Relaxed point defects in Cu2CrSe4 (P-42m)

Each is one defect in a periodic cell, named by the atoms that it adds and removes. Nearby atoms may have rearranged, and its site needn't be the most stable one. Unless it was free, the lattice is the bulk crystal's, which may come from another functional.

One Se vacancy (Cr16Cu32Se63), relaxed in r2SCAN+rVV10:
111
Lattice="-10.7401 -10.7401 0 10.7401 -10.7401 0 0 -10.7401 10.8191" pbc="T T T"
Cu -2.663 -16.177 0.043
Cr 0.035 -16.156 0.014
Cr -5.363 -16.108 0.007
Cu 2.709 -16.106 0.02
Cr 5.387 -16.098 0.012
Cu -0.004 -13.452 0.015
Cu -5.427 -13.409 0.045
Cu 5.372 -13.42 0.003
Cr -0.014 -10.76 0.001
Cr -5.408 -10.71 0.014
Cu -2.706 -10.744 0.013
Cu 2.675 -10.748 0
Cr 5.363 -10.738 0.004
Cu 8.035 -10.726 0.005
Cu -0.006 -8.069 0
Cu 5.368 -8.054 0.002
Cu -5.363 -8.035 0.019
Cu -2.675 -5.368 0.004
Cr 0.008 -5.382 0.004
Cu 2.691 -5.375 0.002
Cu 0.027 -2.713 0.005
Se -1.198 -17.5 1.378
Se 4.142 -17.342 1.432
Se 1.258 -14.881 1.424
Se -4.098 -14.847 1.394
Se 6.65 -14.833 1.398
Se -1.276 -12.019 1.396
Se 4.107 -11.998 1.402
Se -6.752 -11.942 1.379
Se 9.65 -11.841 1.391
Se -4.133 -9.483 1.423
Se 1.24 -9.503 1.403
Se 6.628 -9.484 1.405
Se -1.254 -6.636 1.402
Se 4.118 -6.627 1.407
Se 1.264 -4.12 1.409
Se 1.257 -22.735 3.987
Se -1.247 -20.23 3.987
Se 4.114 -20.217 4.006
Se -4.109 -17.37 4.01
Se 1.268 -17.373 4.009
Se 6.633 -17.369 4.015
Se -6.624 -14.856 4.007
Se -1.253 -14.866 4
Se 4.117 -14.853 4.011
Se 9.486 -14.859 4.002
Se -4.12 -11.999 4
Se 1.266 -12.008 3.997
Se 6.628 -12 4.004
Se -1.26 -9.483 3.993
Se 4.115 -9.482 4.007
Se 1.265 -6.632 4.009
Cu 0.006 -24.166 5.395
Cu -2.679 -21.48 5.396
Cr 0.004 -21.483 5.396
Cu 2.685 -21.483 5.396
Cu -5.368 -18.796 5.41
Cu 0.002 -18.802 5.397
Cu 5.372 -18.795 5.411
Cu -8.051 -16.111 5.41
Cr -5.366 -16.111 5.408
Cu -2.682 -16.112 5.408
Cr 0.003 -16.119 5.405
Cu 2.689 -16.112 5.409
Cr 5.376 -16.108 5.411
Cu 8.059 -16.108 5.41
Cu -5.369 -13.427 5.407
Cu 0.004 -13.435 5.396
Cu 5.374 -13.425 5.409
Cr -5.373 -10.741 5.404
Cu -2.691 -10.739 5.395
Cr -0.001 -10.747 5.385
Cu 2.688 -10.744 5.4
Cr 5.373 -10.742 5.405
Cu -0.002 -8.057 5.399
Cr 0.003 -5.372 5.404
Se 1.258 -25.591 6.805
Se -1.255 -22.741 6.794
Se 4.105 -22.742 6.8
Se -4.104 -20.227 6.804
Se 1.259 -20.229 6.8
Se 6.626 -20.229 6.807
Se -6.624 -17.368 6.808
Se -1.258 -17.38 6.799
Se 4.116 -17.367 6.81
Se 9.484 -17.373 6.802
Se -4.108 -14.851 6.807
Se 1.256 -14.86 6.806
Se 6.634 -14.849 6.81
Se -1.264 -12.007 6.779
Se 4.111 -12 6.803
Se 1.252 -9.491 6.789
Se 9.423 -20.205 9.318
Se 1.287 -12.061 9.323
Se 1.317 -28.146 9.432
Se -1.243 -25.653 9.449
Se 4.123 -25.595 9.424
Se 1.249 -22.76 9.428
Se 6.624 -22.731 9.424
Se -6.655 -20.17 9.429
Se -1.27 -20.24 9.422
Se 4.102 -20.22 9.426
Se -4.106 -17.363 9.427
Se 1.267 -17.384 9.428
Se 6.627 -17.37 9.424
Se -1.242 -14.861 9.424
Se 4.119 -14.858 9.424
Se -4.164 -22.73 9.451
Cr -0.068 -10.814 10.521
Cu 0.007 -29.574 10.707
Cu -8.086 -21.473 10.709

One Se vacancy (Cr8Cu16Se31), relaxed in HSE06:
55
Lattice="0 0 -10.8191 0 10.7401 -5.4095 10.7401 0 -5.4095" pbc="T T T"
Se 9.679 9.678 -20.246
Se 9.539 6.536 -17.599
Se 6.538 9.538 -17.6
Cu 10.68 2.687 -16.352
Cu 2.692 10.679 -16.353
Cr 10.728 10.725 -16.274
Cu 8.08 5.321 -16.179
Cr 5.385 5.388 -16.206
Cu 5.323 8.083 -16.179
Se 9.495 9.494 -14.884
Se 9.556 4.046 -14.822
Se 4.156 4.157 -14.806
Se 6.623 6.623 -14.824
Se 4.051 9.561 -14.821
Se 9.503 1.219 -12.265
Se 1.223 9.496 -12.261
Se 4.113 1.291 -12.194
Se 1.291 4.11 -12.191
Se 6.602 4.152 -12.201
Se 4.145 6.605 -12.196
Se 9.53 6.595 -12.2
Se 6.595 9.529 -12.201
Cr 10.643 10.642 -11.153
Cu 10.728 2.671 -10.858
Cu 2.673 10.727 -10.858
Cr 5.334 0.041 -10.791
Cu 8.033 0.022 -10.833
Cu 5.37 2.715 -10.785
Cr 0.04 5.33 -10.789
Cu 2.713 5.368 -10.78
Cr 5.39 5.392 -10.796
Cu 8.066 5.37 -10.811
Cu 0.023 8.029 -10.829
Cu 5.369 8.068 -10.809
Se 6.588 1.24 -9.397
Se 9.509 4.109 -9.434
Se 4.177 4.175 -9.369
Se 1.236 6.582 -9.391
Se 6.628 6.628 -9.416
Se 4.113 9.514 -9.431
Se 9.424 1.27 -6.93
Se 1.272 9.423 -6.929
Se 4.141 1.256 -6.8
Se 1.256 4.141 -6.799
Se 6.605 4.15 -6.786
Se 4.146 6.61 -6.783
Cr 5.355 0.013 -5.4
Cu 8.021 0.034 -5.379
Cu 5.368 2.698 -5.388
Cr 0.01 5.353 -5.398
Cu 2.695 5.37 -5.385
Cu 0.036 8.02 -5.377
Se 1.206 1.204 -4.05
Se 6.578 1.228 -3.979
Se 1.224 6.575 -3.974

One interstitial Cu atom (Cr8Cu17Se32, charge -1, atomic moments summing to 2 μB), relaxed in r2SCAN+rVV10:
57
Lattice="0 0 -10.8191 0 10.7401 -5.4095 10.7401 0 -5.4095" pbc="T T T"
Se 9.468 6.653 -17.611
Se 6.65 9.468 -17.609
Cu 10.694 2.719 -16.282
Cu 2.717 10.696 -16.283
Cu 8.046 5.372 -16.226
Cr 10.729 5.377 -16.228
Cu 5.366 8.048 -16.226
Cu 10.69 8.035 -16.167
Cr 5.375 10.73 -16.227
Cu 8.033 10.69 -16.166
Se 4.111 4.11 -14.833
Se 9.468 4.099 -14.848
Se 6.623 6.626 -14.827
Se 4.096 9.47 -14.847
Se 9.49 9.49 -14.733
Cu 10.737 0 -13.521
Se 4.135 1.245 -12.234
Se 1.243 4.135 -12.235
Se 6.632 4.106 -12.207
Se 4.102 6.63 -12.208
Se 9.493 6.613 -12.228
Se 6.609 9.492 -12.227
Se 9.382 1.362 -12.146
Se 1.36 9.385 -12.147
Cr 10.738 -0.001 -10.788
Cu 5.366 2.676 -10.814
Cu 2.674 5.363 -10.813
Cr 5.368 5.369 -10.819
Cu 8.059 5.364 -10.814
Cu 5.356 8.059 -10.814
Se 1.359 1.361 -9.487
Se 9.381 9.382 -9.494
Se 6.612 1.243 -9.4
Se 4.106 4.105 -9.429
Se 9.494 4.12 -9.409
Se 1.242 6.613 -9.401
Se 6.625 6.629 -9.426
Se 4.118 9.496 -9.406
Se 9.484 1.262 -6.892
Se 1.259 9.485 -6.892
Se 4.092 1.273 -6.793
Se 1.272 4.093 -6.795
Se 6.632 4.112 -6.805
Se 4.109 6.631 -6.806
Cu 8.025 0.045 -5.467
Cu 0.045 8.027 -5.466
Cu 2.705 0.049 -5.351
Cr 5.365 0.011 -5.408
Cu 0.049 2.707 -5.352
Cu 5.369 2.691 -5.407
Cr 0.011 5.367 -5.41
Cu 2.69 5.366 -5.407
Cr 5.369 5.37 -5.409
Se 6.64 1.265 -4.022
Se 1.265 6.641 -4.023
Se 1.246 1.249 -3.919
Cr 0.005 0.006 -0.031

One interstitial Cu atom (Cr8Cu17Se32, atomic moments summing to 1 μB), relaxed in r2SCAN+rVV10:
57
Lattice="0 0 -10.8191 0 10.7401 -5.4095 10.7401 0 -5.4095" pbc="T T T"
Cu 10.733 10.735 -18.928
Se 9.466 6.648 -17.609
Se 6.647 9.466 -17.607
Cu 10.698 2.705 -16.283
Cu 2.703 10.699 -16.285
Cr 5.37 5.371 -16.228
Cu 8.046 5.369 -16.225
Cr 10.729 5.372 -16.228
Cu 5.364 8.047 -16.225
Cu 10.691 8.038 -16.166
Cr 5.37 10.73 -16.228
Cu 8.037 10.692 -16.165
Se 4.113 4.113 -14.829
Se 9.466 4.094 -14.849
Se 6.622 6.625 -14.825
Se 4.092 9.468 -14.849
Se 9.501 9.502 -14.748
Se 4.131 1.252 -12.233
Se 1.25 4.132 -12.233
Se 6.629 4.108 -12.209
Se 4.105 6.629 -12.209
Se 9.49 6.614 -12.228
Se 6.612 9.49 -12.228
Se 9.385 1.357 -12.138
Se 1.356 9.386 -12.139
Cr 10.739 -0.001 -10.801
Cu 5.363 2.678 -10.814
Cu 2.676 5.362 -10.813
Cr 5.368 5.37 -10.816
Cu 8.059 5.366 -10.815
Cu 5.36 8.06 -10.815
Se 1.35 1.351 -9.492
Se 9.386 9.386 -9.502
Se 6.607 1.245 -9.402
Se 4.107 4.107 -9.424
Se 9.492 4.125 -9.41
Se 1.245 6.609 -9.403
Se 6.625 6.629 -9.422
Se 4.123 9.494 -9.408
Se 9.505 1.242 -6.884
Se 1.24 9.506 -6.885
Se 4.096 1.277 -6.79
Se 1.275 4.098 -6.792
Se 6.629 4.114 -6.808
Se 4.112 6.629 -6.808
Cu 8.036 0.043 -5.466
Cu 0.044 8.038 -5.466
Cu 2.701 0.046 -5.351
Cr 5.369 0.012 -5.409
Cu 0.047 2.702 -5.352
Cu 5.368 2.694 -5.406
Cr 0.011 5.371 -5.409
Cu 2.692 5.368 -5.406
Se 6.643 1.271 -4.025
Se 1.27 6.642 -4.025
Se 1.232 1.234 -3.93
Cr 0.002 0.003 -0.014

One interstitial Cu atom (Cr16Cu33Se64, charge +1), relaxed in r2SCAN+rVV10:
113
Lattice="-10.7401 -10.7401 0 10.7401 -10.7401 0 0 -10.7401 10.8191" pbc="T T T"
Cr -0.006 -16.103 -0.001
Cu -0.001 -13.424 0.001
Cu -2.683 -10.741 0
Cu 2.683 -10.74 0
Cu 0 -8.058 0
Se 1.348 -20.129 1.323
Se 9.389 -12.093 1.325
Se -1.27 -17.364 1.401
Se 4.112 -17.368 1.398
Se -4.116 -14.856 1.402
Se 1.255 -14.854 1.399
Se 6.625 -14.856 1.4
Se -6.623 -12.008 1.401
Se -1.257 -11.996 1.397
Se 4.11 -11.999 1.395
Se -4.112 -9.484 1.397
Se 1.254 -9.486 1.399
Se 6.622 -9.476 1.4
Se -1.259 -6.63 1.395
Se 4.112 -6.628 1.398
Se 1.266 -4.12 1.401
Cu 0 -21.48 2.704
Se 4.117 -20.214 4.008
Se -4.114 -17.367 4.01
Se 1.267 -17.364 4.008
Se 6.627 -17.368 4.009
Se -6.627 -14.855 4.008
Se -1.256 -14.854 4.01
Se 4.114 -14.855 4.007
Se 9.474 -14.859 4.005
Se -4.113 -11.997 4.011
Se 1.256 -11.997 4.01
Se 6.621 -12.008 4.005
Se -1.255 -9.485 4.008
Se 4.111 -9.484 4.01
Se 1.257 -6.629 4.012
Se 1.351 -22.831 4.085
Se -1.35 -20.131 4.084
Cu -0.035 -24.19 5.437
Cu -2.71 -21.518 5.436
Cr -0.001 -21.48 5.419
Cu 2.709 -21.444 5.44
Cu -5.369 -18.797 5.409
Cu 0.034 -18.77 5.439
Cu 5.371 -18.791 5.411
Cu -8.058 -16.109 5.41
Cr -5.371 -16.11 5.411
Cu -2.684 -16.112 5.409
Cr 0.004 -16.104 5.409
Cu 2.689 -16.109 5.41
Cr 5.37 -16.11 5.409
Cu 8.051 -16.111 5.41
Cu -5.373 -13.424 5.41
Cu 0.001 -13.424 5.407
Cu 5.368 -13.43 5.409
Cr -5.364 -10.736 5.41
Cu -2.684 -10.739 5.407
Cr -0.001 -10.741 5.412
Cu 2.682 -10.741 5.408
Cr 5.362 -10.745 5.408
Cu -0.001 -8.057 5.408
Cr -0.005 -5.377 5.409
Se 1.25 -25.604 6.821
Se -1.242 -22.722 6.825
Se 4.122 -22.733 6.82
Se -4.123 -20.231 6.819
Se 1.237 -20.242 6.827
Se 6.633 -20.219 6.807
Se -6.63 -17.37 6.807
Se -1.253 -17.358 6.82
Se 4.112 -17.368 6.811
Se 9.476 -17.374 6.804
Se -4.114 -14.853 6.81
Se 6.627 -14.854 6.812
Se 1.262 -14.848 6.806
Se -1.266 -12.006 6.805
Se 4.105 -12.005 6.803
Se 1.261 -9.479 6.81
Se 1.25 -28.097 9.407
Se -1.263 -25.588 9.422
Se 4.113 -25.595 9.417
Se -4.105 -22.746 9.424
Se 1.264 -22.745 9.421
Se 6.616 -22.734 9.406
Se -6.615 -20.231 9.405
Se -1.262 -20.219 9.417
Se 4.107 -20.219 9.42
Se 9.5 -20.243 9.401
Se -4.112 -17.369 9.419
Se 1.264 -17.376 9.423
Se 6.627 -17.368 9.416
Se -1.25 -14.865 9.406
Se 4.114 -14.855 9.414
Se 1.24 -11.98 9.402
Cu -0.039 -29.51 10.788
Cu 2.682 -26.852 10.818
Cu -2.691 -26.849 10.817
Cu -5.37 -24.171 10.818
Cu 5.371 -24.165 10.817
Cu -8.03 -21.515 10.79
Cr -5.363 -21.486 10.818
Cr 0 -21.481 10.814
Cr 5.362 -21.477 10.817
Cu 8.029 -21.45 10.789
Cu -5.372 -18.798 10.817
Cu 5.368 -18.792 10.816
Cr -5.371 -16.111 10.815
Cu -2.684 -16.109 10.817
Cr 0.004 -16.119 10.817
Cu 2.689 -16.112 10.817
Cr 5.37 -16.111 10.817
Cu 0.035 -13.451 10.789
Cr 0 -10.74 10.809

One interstitial Cu atom (Cr8Cu17Se32, charge +1), relaxed in HSE06:
57
Lattice="0 0 -10.8191 0 10.7401 -5.4095 10.7401 0 -5.4095" pbc="T T T"
Cu 10.738 10.739 -18.931
Se 9.498 6.6 -17.625
Se 6.597 9.498 -17.625
Cu 10.69 2.708 -16.266
Cu 2.708 10.698 -16.266
Cr 5.37 5.372 -16.226
Cu 8.046 5.371 -16.228
Cr 10.728 5.37 -16.226
Cu 5.366 8.048 -16.228
Cu 10.698 8.029 -16.191
Cr 5.37 10.731 -16.227
Cu 8.028 10.695 -16.191
Se 4.143 4.143 -14.825
Se 9.491 4.141 -14.834
Se 6.593 6.596 -14.822
Se 4.138 9.496 -14.834
Se 9.525 9.525 -14.814
Se 4.156 1.225 -12.225
Se 6.601 4.144 -12.213
Se 1.221 4.155 -12.224
Se 4.14 6.6 -12.213
Se 9.521 6.585 -12.228
Se 6.58 9.52 -12.228
Se 9.403 1.339 -12.107
Se 1.34 9.407 -12.106
Cr 10.739 0 -10.801
Cu 5.37 2.682 -10.814
Cu 2.68 5.366 -10.815
Cr 5.37 5.371 -10.815
Cu 8.058 5.371 -10.816
Cu 5.364 8.06 -10.816
Se 1.332 1.336 -9.529
Se 9.405 9.402 -9.532
Se 6.584 1.216 -9.405
Se 4.14 4.14 -9.419
Se 9.518 4.155 -9.41
Se 1.216 6.581 -9.405
Se 6.595 6.599 -9.416
Se 4.151 9.521 -9.409
Se 9.527 1.209 -6.829
Se 4.14 1.25 -6.801
Se 1.246 4.14 -6.802
Se 6.598 4.146 -6.811
Se 4.143 6.598 -6.811
Se 1.211 9.532 -6.83
Cu 2.708 0.047 -5.365
Cr 5.368 0.013 -5.407
Cu 8.027 0.034 -5.448
Cu 0.04 2.71 -5.366
Cu 5.371 2.695 -5.406
Cr 0.012 5.37 -5.408
Cu 2.694 5.367 -5.407
Cu 0.041 8.029 -5.449
Se 1.2 1.204 -3.979
Se 6.598 1.24 -4.01
Se 1.242 6.596 -4.01
Cr 0 0.001 -0.016

One interstitial Cu atom (Cr8Cu17Se32, atomic moments summing to 1.1 μB), loosely relaxed in HSE06:
57
Lattice="0 0 -10.8191 0 10.7401 -5.4095 10.7401 0 -5.4095" pbc="T T T"
Cu 10.737 10.739 -18.929
Se 9.496 6.622 -17.608
Se 6.621 9.497 -17.607
Cu 10.685 2.705 -16.301
Cu 2.704 10.687 -16.302
Cr 5.37 5.371 -16.226
Cu 8.046 5.37 -16.227
Cr 10.729 5.372 -16.225
Cu 5.367 8.048 -16.227
Cr 5.37 10.731 -16.225
Cu 10.686 8.035 -16.15
Cu 8.034 10.687 -16.149
Se 4.14 4.141 -14.828
Se 9.492 4.121 -14.848
Se 6.594 6.596 -14.822
Se 4.119 9.494 -14.849
Se 9.521 9.522 -14.719
Se 4.165 1.221 -12.235
Se 6.602 4.14 -12.212
Se 1.219 4.165 -12.234
Se 4.138 6.603 -12.212
Se 9.518 6.58 -12.235
Se 6.577 9.519 -12.235
Se 9.38 1.36 -12.117
Se 1.359 9.382 -12.117
Cr 10.739 0 -10.794
Cu 5.367 2.68 -10.816
Cu 2.678 5.367 -10.816
Cr 5.37 5.371 -10.816
Cu 8.059 5.368 -10.816
Cu 5.365 8.06 -10.815
Se 1.355 1.357 -9.518
Se 9.384 9.385 -9.522
Se 6.572 1.218 -9.395
Se 4.136 4.137 -9.424
Se 9.519 4.159 -9.404
Se 1.217 6.573 -9.396
Se 6.597 6.599 -9.418
Se 4.158 9.522 -9.403
Se 9.523 1.216 -6.915
Se 1.215 9.525 -6.916
Se 4.124 1.246 -6.792
Se 1.245 4.125 -6.793
Se 6.599 4.143 -6.809
Se 4.142 6.6 -6.81
Cu 8.033 0.05 -5.482
Cu 0.05 8.035 -5.482
Cr 5.37 0.012 -5.408
Cu 5.368 2.692 -5.408
Cr 0.01 5.371 -5.409
Cu 2.691 5.368 -5.408
Cu 2.703 0.054 -5.338
Cu 0.052 2.705 -5.338
Se 6.614 1.24 -4.024
Se 1.24 6.615 -4.024
Se 1.211 1.213 -3.899
Cr 0.001 0.003 -0.02

One interstitial Cu atom (Cr8Cu17Se32, charge -1, atomic moments summing to 2.1 μB), loosely relaxed in HSE06:
57
Lattice="0 0 -10.8191 0 10.7401 -5.4095 10.7401 0 -5.4095" pbc="T T T"
Se 9.488 6.637 -17.613
Se 6.636 9.489 -17.612
Cu 10.687 2.747 -16.298
Cu 2.746 10.689 -16.299
Cr 5.369 5.371 -16.227
Cu 8.046 5.377 -16.229
Cr 10.728 5.395 -16.228
Cu 5.373 8.047 -16.229
Cu 10.678 8.042 -16.151
Cr 5.394 10.73 -16.227
Cu 8.041 10.678 -16.151
Se 4.139 4.14 -14.831
Se 9.498 4.141 -14.847
Se 6.593 6.595 -14.823
Se 4.138 9.5 -14.848
Se 9.52 9.52 -14.702
Se 4.188 1.216 -12.237
Se 6.602 4.138 -12.212
Se 1.214 4.188 -12.237
Se 4.136 6.603 -12.212
Se 9.521 6.558 -12.234
Se 6.555 9.521 -12.234
Se 9.387 1.353 -12.123
Se 1.352 9.389 -12.123
Cu 5.375 2.678 -10.812
Cu 2.677 5.374 -10.813
Cr 5.369 5.37 -10.816
Cu 8.057 5.359 -10.811
Cu 5.355 8.058 -10.811
Se 1.376 1.378 -9.519
Se 9.366 9.368 -9.519
Se 6.593 1.219 -9.395
Se 4.134 4.134 -9.428
Se 9.516 4.141 -9.402
Se 1.219 6.593 -9.395
Se 6.597 6.599 -9.421
Se 4.138 9.518 -9.401
Cu 0.001 0.002 -8.127
Se 9.481 1.261 -6.901
Se 1.26 9.484 -6.902
Se 4.11 1.251 -6.798
Se 1.249 4.113 -6.798
Se 6.602 4.141 -6.806
Se 4.139 6.602 -6.807
Cu 7.994 0.048 -5.48
Cu 0.048 7.997 -5.479
Cr 0 0.001 -5.371
Cr 5.347 0.01 -5.41
Cu 5.364 2.69 -5.41
Cr 0.009 5.35 -5.41
Cu 2.69 5.364 -5.41
Cu 2.698 0.06 -5.339
Cu 0.058 2.7 -5.34
Se 6.596 1.231 -4.022
Se 1.232 6.598 -4.022
Se 1.216 1.219 -3.887
Cr 0.002 0.003 -0.039

One Cu vacancy (Cr8Cu15Se32, charge -1), loosely relaxed in r2SCAN+rVV10:
55
Lattice="0 0 -10.8191 0 10.7401 -5.4095 10.7401 0 -5.4095" pbc="T T T"
Se 9.464 9.479 -20.223
Se 9.484 6.642 -17.615
Se 6.658 9.473 -17.647
Cu 10.71 2.674 -16.217
Cr 5.371 5.371 -16.222
Cu 8.053 5.379 -16.219
Cr 10.738 5.372 -16.22
Cu 5.38 8.069 -16.229
Cu 8.065 10.732 -16.233
Se 4.011 9.529 -15.007
Se 4.102 4.109 -14.834
Se 9.473 4.119 -14.827
Se 6.619 6.632 -14.823
Se 9.5 9.486 -14.835
Se 9.5 1.254 -12.219
Se 1.245 4.103 -12.203
Se 6.636 4.121 -12.229
Se 4.102 6.632 -12.22
Se 9.486 6.64 -12.223
Se 1.274 9.489 -12.224
Se 6.618 9.484 -12.215
Se 4.083 1.233 -12.15
Cr 0.02 0.004 -10.801
Cr 5.363 0.001 -10.847
Cu 5.392 2.673 -10.837
Cu 2.683 5.36 -10.818
Cr 5.371 5.369 -10.831
Cu 8.056 5.377 -10.828
Cu 0.021 8.059 -10.817
Cu 5.349 8.056 -10.818
Cu 10.726 8.071 -10.818
Cr 5.362 10.738 -10.82
Cu 8.053 10.735 -10.817
Se 1.3 1.237 -9.504
Se 6.636 1.246 -9.415
Se 4.12 4.095 -9.446
Se 9.479 4.108 -9.441
Se 1.265 6.626 -9.415
Se 6.622 6.63 -9.43
Se 4.098 9.483 -9.421
Se 9.478 1.248 -6.821
Se 4.111 1.257 -6.819
Se 1.267 4.113 -6.814
Se 6.635 4.105 -6.791
Se 4.125 6.631 -6.803
Se 1.347 9.528 -6.66
Cr 0.013 0.002 -5.41
Cu 2.687 0.007 -5.408
Cu 0.013 2.684 -5.411
Cu 5.354 2.68 -5.407
Cr 0 5.375 -5.422
Cu 2.685 5.373 -5.411
Se 6.612 1.247 -4.01
Se 1.261 1.257 -4.001
Se 1.247 6.628 -4.019

One Cu vacancy (Cr8Cu15Se32, charge +1), loosely relaxed in r2SCAN+rVV10:
55
Lattice="0 0 -10.8191 0 10.7401 -5.4095 10.7401 0 -5.4095" pbc="T T T"
Cr 10.694 10.721 -21.388
Se 9.338 9.357 -20.226
Se 6.708 9.389 -17.68
Se 9.514 6.619 -17.603
Cu 5.206 8.118 -16.336
Cr 10.738 5.349 -16.187
Cu 8.038 5.437 -16.189
Cu 8.078 10.642 -16.221
Cu 10.697 2.663 -16.074
Se 3.685 9.653 -15.353
Se 6.54 6.756 -14.899
Se 4.15 4.141 -14.85
Se 9.429 4.173 -14.767
Se 9.498 9.434 -14.787
Se 1.284 6.532 -14.702
Se 4.333 1.27 -12.481
Se 6.694 4.185 -12.3
Se 4.074 6.608 -12.269
Se 6.551 9.495 -12.34
Se 9.527 1.222 -12.189
Se 9.637 6.74 -12.157
Se 1.222 4.016 -12.137
Se 1.291 9.49 -12.146
Cr 5.404 0.024 -11.056
Cu 5.422 2.699 -10.96
Cr 5.382 5.377 -10.894
Cu 8.093 5.465 -10.882
Cu 5.328 8.057 -10.903
Cu 8.022 10.64 -10.903
Cu 10.717 2.676 -10.774
Cu 2.691 5.326 -10.841
Cu 0.034 8.029 -10.789
Cr 0.015 10.719 -10.746
Se 6.554 1.176 -9.515
Se 4.162 4.064 -9.51
Se 6.605 6.657 -9.49
Se 4.095 9.484 -9.5
Se 9.42 4.128 -9.442
Se 1.3 6.593 -9.411
Se 0.97 1.226 -9.1
Se 4.081 6.579 -6.898
Se 4.073 1.331 -6.831
Se 1.265 4.097 -6.75
Se 6.668 4.151 -6.803
Se 9.614 1.137 -6.744
Se 1.726 9.624 -6.187
Cr 5.335 0.01 -5.495
Cr 5.366 5.405 -5.452
Cu 2.676 0.081 -5.387
Cu 5.392 2.707 -5.433
Cr 0.026 5.366 -5.353
Cu 2.696 5.38 -5.395
Cu 0.184 8.094 -5.265
Se 6.614 1.223 -4.078
Se 1.238 1.271 -3.937

One Cu vacancy (Cr8Cu15Se32, atomic moments summing to 0.9 μB), loosely relaxed in r2SCAN+rVV10:
55
Lattice="0 0 -10.8191 0 10.7401 -5.4095 10.7401 0 -5.4095" pbc="T T T"
Cr 10.708 10.726 -21.402
Se 9.348 9.371 -20.215
Se 6.714 9.413 -17.686
Se 9.523 6.624 -17.596
Cu 5.231 8.111 -16.346
Cu 8.043 5.432 -16.196
Cu 8.073 10.673 -16.21
Cu 10.693 2.663 -16.091
Se 3.722 9.64 -15.352
Se 4.153 4.126 -14.853
Se 6.548 6.744 -14.9
Se 9.429 4.161 -14.775
Se 9.492 9.442 -14.786
Se 1.285 6.546 -14.728
Se 4.244 1.296 -12.443
Se 6.688 4.186 -12.295
Se 4.071 6.616 -12.261
Se 6.563 9.491 -12.329
Se 9.522 1.226 -12.18
Se 9.616 6.723 -12.172
Se 1.279 9.481 -12.16
Se 1.23 4.026 -12.135
Cr 5.382 0.027 -11.047
Cu 5.414 2.7 -10.963
Cr 5.385 5.382 -10.888
Cu 8.088 5.453 -10.873
Cu 5.33 8.06 -10.897
Cu 8.022 10.655 -10.89
Cu 10.725 2.67 -10.765
Cr 0.002 5.349 -10.771
Cu 2.691 5.331 -10.829
Cu 0.042 8.03 -10.771
Cr 0.013 10.717 -10.752
Se 6.557 1.203 -9.5
Se 4.167 4.068 -9.504
Se 6.61 6.662 -9.484
Se 4.115 9.484 -9.472
Se 9.427 4.126 -9.441
Se 1.297 6.587 -9.391
Se 1.044 1.246 -9.148
Se 4.081 6.576 -6.891
Se 9.589 1.153 -6.75
Se 4.072 1.309 -6.83
Se 1.26 4.086 -6.756
Se 6.67 4.148 -6.811
Se 1.679 9.622 -6.223
Cr 5.344 0.008 -5.484
Cr 5.368 5.398 -5.453
Cu 2.682 0.046 -5.387
Cu 5.393 2.702 -5.447
Cr 0.022 5.367 -5.364
Cu 2.695 5.363 -5.398
Cu 0.147 8.086 -5.286
Se 6.617 1.228 -4.077
Se 1.248 1.25 -3.94

One Cu vacancy (Cr8Cu15Se32, charge +1), relaxed in HSE06:
55
Lattice="0 0 -10.8191 0 10.7401 -5.4095 10.7401 0 -5.4095" pbc="T T T"
Cr 10.718 10.719 -21.366
Se 9.398 9.369 -20.213
Se 6.642 9.421 -17.694
Se 9.552 6.599 -17.603
Cu 5.161 8.124 -16.327
Cr 10.739 5.35 -16.187
Cu 8.042 5.454 -16.191
Cu 8.047 10.636 -16.211
Cu 10.719 2.661 -16.089
Se 3.613 9.676 -15.379
Se 4.181 4.163 -14.852
Se 6.508 6.745 -14.905
Se 9.459 4.183 -14.778
Se 9.51 9.473 -14.778
Se 1.269 6.505 -14.712
Se 4.326 1.247 -12.468
Se 6.654 4.204 -12.294
Se 4.103 6.578 -12.265
Se 6.547 9.521 -12.341
Se 9.531 1.202 -12.168
Se 1.196 4.06 -12.154
Se 9.653 6.723 -12.16
Se 1.253 9.516 -12.135
Cr 5.372 0.025 -11.069
Cu 5.415 2.697 -10.945
Cr 5.383 5.38 -10.882
Cu 8.086 5.47 -10.884
Cu 5.34 8.061 -10.912
Cu 8.05 10.628 -10.906
Cu 10.719 2.681 -10.765
Cu 2.689 5.328 -10.835
Cu 0.028 8.031 -10.768
Cr 0.006 10.722 -10.742
Se 6.456 1.105 -9.49
Se 4.193 4.102 -9.492
Se 6.579 6.637 -9.485
Se 4.141 9.519 -9.505
Se 9.451 4.173 -9.44
Se 1.264 6.555 -9.394
Se 0.973 1.192 -9.101
Se 4.099 6.546 -6.904
Se 9.7 1.073 -6.753
Se 4.11 1.295 -6.841
Se 1.227 4.124 -6.762
Se 6.646 4.192 -6.807
Se 1.786 9.651 -6.174
Cr 5.354 0.012 -5.497
Cr 5.363 5.407 -5.454
Cu 2.68 0.086 -5.39
Cu 5.396 2.709 -5.446
Cr 0.026 5.375 -5.362
Cu 2.694 5.369 -5.402
Cu 0.221 8.093 -5.292
Se 6.616 1.203 -4.097
Se 1.211 1.238 -3.934
